Relaxed structures from a DFT study of SiMe3(OMe) adsorbed on Mo(110), with half a layer of O in threefold hollows (2×1)

They can include metastable forms and reference structures, such as a clean host or a free molecule. Learned potentials proposed many of the starting structures, and made any amorphous part.

A slab (C4H12Mo64O9Si), relaxed in vdW-DF2 with the first 32 atoms held:
90
Lattice="11.1831 0 0 -3.7277 10.5435 0 0 0 29.7772" pbc="T T F"
Mo 0.932 1.318 5.134
Mo 3.727 1.318 5.134
Mo 6.523 1.318 5.134
Mo 9.319 1.318 5.134
Mo 0 3.954 5.134
Mo 2.796 3.954 5.134
Mo 5.592 3.954 5.134
Mo 8.387 3.954 5.134
Mo -0.932 6.59 5.134
Mo 1.864 6.59 5.134
Mo 4.66 6.59 5.134
Mo 7.456 6.59 5.134
Mo -1.864 9.226 5.134
Mo 0.932 9.226 5.134
Mo 3.727 9.226 5.134
Mo 6.523 9.226 5.134
Mo 0 0 7.417
Mo 2.796 0 7.417
Mo 5.592 0 7.417
Mo 8.387 0 7.417
Mo -0.932 2.636 7.417
Mo 1.864 2.636 7.417
Mo 4.66 2.636 7.417
Mo 7.456 2.636 7.417
Mo -1.864 5.272 7.417
Mo 0.932 5.272 7.417
Mo 3.727 5.272 7.417
Mo 6.523 5.272 7.417
Mo -2.796 7.907 7.417
Mo 0 7.907 7.417
Mo 2.796 7.907 7.417
Mo 5.592 7.907 7.417
Mo 0.931 1.339 9.73
Mo 3.705 1.337 9.682
Mo 6.519 1.33 9.732
Mo 9.296 1.334 9.666
Mo -0.001 3.96 9.736
Mo 2.782 3.974 9.677
Mo 5.589 3.966 9.743
Mo 8.375 3.982 9.702
Mo -0.936 6.602 9.734
Mo 1.843 6.605 9.655
Mo 4.657 6.587 9.725
Mo 7.42 6.605 9.697
Mo 0.919 9.242 9.679
Mo 3.731 9.226 9.729
Mo 6.522 9.243 9.713
Mo -1.876 9.235 9.762
Mo 5.433 0.095 11.948
Mo 4.524 2.718 11.931
Mo 3.586 5.415 11.899
Mo 2.704 7.998 11.922
Mo 10.976 0.14 11.979
Mo 1.892 2.57 12
Mo 7.476 2.619 12.002
Mo 10.141 2.648 11.953
Mo 0.989 5.217 11.995
Mo 6.525 5.252 12.034
Mo 9.179 5.437 11.96
Mo 0.058 7.869 11.984
Mo 8.321 7.902 11.993
Mo -0.907 10.488 12.003
Mo 4.612 10.542 11.966
Mo 5.586 7.872 12.068
O 6.913 0.957 13.134
O 0.388 3.546 13.12
O 5.994 3.549 13.138
O -0.456 6.172 13.136
O 1.393 0.928 13.158
O -1.355 8.804 13.155
O 4.13 8.885 13.153
O 7.096 8.956 13.434
O 5.083 6.095 13.486
C 7.326 9.144 14.877
H -2.937 9.71 15.005
H 2.767 4.564 15.135
H 4.147 3.449 15.159
Si 4.942 5.831 15.195
H 6.476 9.695 15.279
H 7.411 8.17 15.354
C 3.767 4.397 15.543
H 7.445 6.066 15.478
H 6.923 4.389 15.609
H 3.181 7.54 15.619
H 4.763 8.29 15.762
C 6.658 5.416 15.868
C 4.204 7.38 15.974
H 3.661 4.299 16.63
H 6.665 5.505 16.959
H 4.162 7.246 17.06
